Relaxed surfaces of PtHgMg2 (Fm-3m)

Miller indices refer to the conventional cell with roughly a = 6.6 Å. A slab's termination, or an adsorbate's site, needn't be the most stable one. Unless it was free, the lattice is the bulk crystal's, which may come from another functional.

A (100) slab (10 Hg, 20 Mg and 10 Pt atoms), relaxed in r2SCAN:
40
Lattice="6.5523 0 0 0 6.5523 0 0 0 30.7008" pbc="T T F"
Mg 1.238 2.113 7.623
Mg 2.031 5.389 7.623
Hg 4.106 0.909 7.696
Hg 5.715 4.185 7.696
Pt 0.07 0.109 8.916
Pt 3.199 3.385 8.916
Mg 5.393 2.199 10.057
Mg 4.429 5.476 10.057
Mg 1.908 1.432 10.44
Mg 1.361 4.709 10.44
Hg 6.325 0.072 11.888
Hg 3.496 3.348 11.888
Pt 6.545 3.215 12.23
Pt 3.276 6.491 12.23
Mg 1.65 1.632 13.614
Mg 1.619 4.908 13.614
Mg 4.876 1.633 13.76
Mg 4.946 4.909 13.76
Hg 0.096 3.26 15.343
Pt 3.227 3.26 15.343
Pt 0.042 6.537 15.343
Hg 3.173 6.537 15.343
Mg 4.946 1.612 16.925
Mg 4.876 4.888 16.925
Mg 1.619 1.613 17.072
Mg 1.65 4.889 17.072
Pt 3.276 0.029 18.455
Pt 6.545 3.306 18.455
Hg 3.496 3.173 18.798
Hg 6.325 6.449 18.798
Mg 1.361 1.812 20.246
Mg 1.908 5.088 20.246
Mg 4.429 1.045 20.629
Mg 5.393 4.321 20.629
Pt 3.199 3.136 21.77
Pt 0.07 6.412 21.77
Hg 5.715 2.336 22.99
Hg 4.106 5.612 22.99
Mg 2.031 1.132 23.062
Mg 1.238 4.408 23.062

A (100) slab (5 Hg, 10 Mg and 5 Pt atoms), relaxed in r2SCAN with the first 8 atoms held:
20
Lattice="4.6332 0 0 0 4.6332 0 0 0 29.0628" pbc="T T F"
Mg 2.317 0 12.074
Mg 0 2.317 12.074
Pt 0 0 13.712
Hg 2.317 2.317 13.712
Mg 2.317 0 15.35
Mg 0 2.317 15.35
Hg 0 0 16.989
Pt 2.317 2.317 16.989
Hg 2.317 2.317 6.804
Pt 0 0 7.449
Mg 2.317 0 8.728
Mg 0 2.317 8.728
Hg 0 0 10.426
Pt 2.317 2.317 10.518
Mg 2.317 0 18.622
Mg 0 2.317 18.622
Hg 2.317 2.317 20.233
Pt 0 0 20.45
Mg 2.317 0 21.822
Mg 0 2.317 21.822

A (111) slab (8 Hg, 16 Mg and 8 Pt atoms), relaxed in r2SCAN:
32
Lattice="4.6332 0 0 0 8.0249 0 0 0 29.452" pbc="T T F"
Hg 2.317 1.42 6.952
Pt 0 7.967 7.543
Hg 0 5.2 8.105
Mg 0 2.428 8.413
Mg 2.317 6.918 8.41
Mg 2.317 4.073 9.946
Mg 0 7.957 10.101
Pt 0 2.694 11.043
Pt 2.317 6.651 11.083
Mg 2.317 1.337 11.646
Mg 0 5.347 11.811
Hg 2.317 3.977 12.77
Hg 0 0.042 12.864
Mg 0 2.705 13.827
Mg 2.317 6.666 13.805
Pt 2.317 1.333 14.654
Pt 0 5.355 14.798
Mg 0 0.021 15.647
Mg 2.317 3.983 15.625
Hg 2.317 6.645 16.588
Hg 0 2.71 16.682
Mg 2.317 1.34 17.641
Mg 0 5.351 17.806
Pt 0 0.036 18.369
Pt 2.317 3.993 18.409
Mg 2.317 6.756 19.351
Mg 0 2.614 19.506
Mg 2.317 4.259 21.039
Mg 0 7.794 21.042
Hg 2.317 1.487 21.347
Pt 2.317 6.746 21.909
Hg 0 5.267 22.5

A (331) slab (14 Hg, 28 Mg and 14 Pt atoms), relaxed in r2SCAN:
56
Lattice="4.6332 0 0 0 20.1957 0 0 0 24.8425" pbc="T T F"
Hg 2.317 1.287 7.491
Hg 2.317 6.468 7.475
Hg 0 16.891 7.481
Pt 0 19.861 7.483
Mg 0 8.057 7.948
Mg 2.317 18.598 7.935
Mg 0 4.859 7.992
Mg 2.317 15.333 8.335
Hg 0 10.861 8.516
Pt 2.317 3.741 8.826
Pt 0 13.851 8.92
Mg 0 1.92 9.087
Mg 2.317 12.34 9.146
Mg 2.317 9.145 9.82
Mg 0 19.134 9.887
Mg 2.317 5.942 10.425
Pt 2.317 17.45 10.406
Pt 0 7.451 10.504
Mg 0 16.001 10.464
Hg 0 4.32 10.808
Hg 2.317 14.442 11.043
Mg 2.317 2.569 11.188
Mg 0 12.703 11.305
Pt 0 1.077 11.712
Pt 2.317 11.259 11.747
Mg 2.317 19.74 11.791
Mg 0 9.734 11.868
Hg 2.317 7.972 12.421
Hg 0 18.07 12.421
Mg 0 6.21 12.974
Pt 2.317 4.685 13.095
Pt 0 14.867 13.13
Mg 2.317 16.4 13.052
Mg 0 3.241 13.538
Mg 2.317 13.375 13.654
Hg 2.317 1.502 13.8
Hg 0 11.624 14.035
Pt 0 8.493 14.338
Mg 2.317 10.002 14.417
Pt 2.317 18.689 14.437
Mg 0 20.138 14.378
Mg 2.317 6.799 15.022
Mg 0 17.006 14.956
Mg 2.317 3.604 15.696
Mg 0 14.023 15.756
Pt 0 2.093 15.922
Pt 2.317 12.203 16.017
Hg 0 5.083 16.326
Mg 2.317 0.611 16.508
Mg 0 7.887 16.895
Mg 0 11.085 16.85
Mg 2.317 17.542 16.907
Hg 2.317 9.475 17.367
Hg 2.317 14.657 17.352
Pt 0 16.279 17.359
Hg 0 19.249 17.362

A (110) slab (7 Hg, 14 Mg and 7 Pt atoms), relaxed in r2SCAN:
28
Lattice="4.6332 0 0 0 6.5523 0 0 0 28.2196" pbc="T T F"
Hg 0 3.276 6.821
Mg 2.317 1.574 7.147
Mg 2.317 4.978 7.147
Pt 0 0 7.429
Mg 0 1.702 9.441
Mg 0 4.85 9.441
Hg 2.317 0 9.509
Pt 2.317 3.276 9.531
Pt 0 0 11.769
Mg 2.317 1.643 11.808
Hg 0 3.276 11.803
Mg 2.317 4.909 11.808
Hg 2.317 0 14.11
Mg 0 1.631 14.11
Pt 2.317 3.276 14.11
Mg 0 4.922 14.11
Mg 2.317 1.643 16.412
Hg 0 3.276 16.417
Mg 2.317 4.909 16.412
Pt 0 0 16.45
Hg 2.317 0 18.711
Pt 2.317 3.276 18.688
Mg 0 1.702 18.779
Mg 0 4.85 18.779
Pt 0 0 20.79
Mg 2.317 1.574 21.073
Mg 2.317 4.978 21.073
Hg 0 3.276 21.399

A (311) slab (14 Hg, 28 Mg and 14 Pt atoms), relaxed in r2SCAN:
56
Lattice="8.0249 0 0 2.675 8.8719 0 0 0 28.1492" pbc="T T F"
Hg 3.002 3.87 7.334
Hg 6.944 7.556 7.278
Hg 6.244 2.949 7.628
Mg 6.479 0.214 8.032
Mg 8.117 5.009 7.986
Pt 3.981 1.319 8.396
Pt 5.358 5.526 8.379
Mg 1.132 1.967 8.569
Mg 2.771 6.47 8.7
Mg 5.341 8.051 9.579
Mg 4.207 3.594 9.868
Pt 2.672 8.847 10.143
Pt 1.36 4.439 10.26
Mg 6.701 5.271 10.64
Mg 5.279 0.792 10.651
Hg 2.504 1.641 11.017
Hg 3.961 6.103 11.217
Mg 7.859 2.452 11.418
Mg 9.203 6.912 11.42
Pt 6.597 7.661 12.12
Pt 5.387 3.244 12.263
Mg 2.704 4.008 12.647
Mg 3.963 8.512 12.612
Hg 6.655 0.442 13.052
Hg 8.07 4.788 13.073
Mg 3.938 1.22 13.504
Mg 5.363 5.656 13.651
Pt 1.337 2.016 14.075
Pt 2.675 6.452 14.075
Mg 8.012 7.248 14.498
Mg 6.762 2.813 14.645
Hg 4.044 3.591 15.098
Hg 5.305 8.116 15.076
Mg 7.996 0.024 15.503
Mg 1.387 4.392 15.537
Pt 5.313 0.789 15.886
Pt 6.778 5.244 16.029
Mg 2.841 1.58 16.731
Mg 4.172 5.993 16.729
Hg 9.413 6.802 16.932
Hg 8.196 2.391 17.132
Mg 5.421 3.241 17.499
Mg 6.674 7.634 17.509
Pt 3.99 8.466 17.889
Pt 2.678 4.057 18.006
Mg 6.493 0.439 18.281
Mg 8.034 4.854 18.57
Mg 2.579 6.435 19.449
Mg 1.543 2.066 19.58
Pt 6.719 2.714 19.754
Pt 8.017 7.379 19.77
Mg 4.221 3.819 20.117
Mg 5.258 7.895 20.163
Hg 4.455 1.084 20.522
Hg 7.698 0.162 20.815
Hg 6.431 5.349 20.871
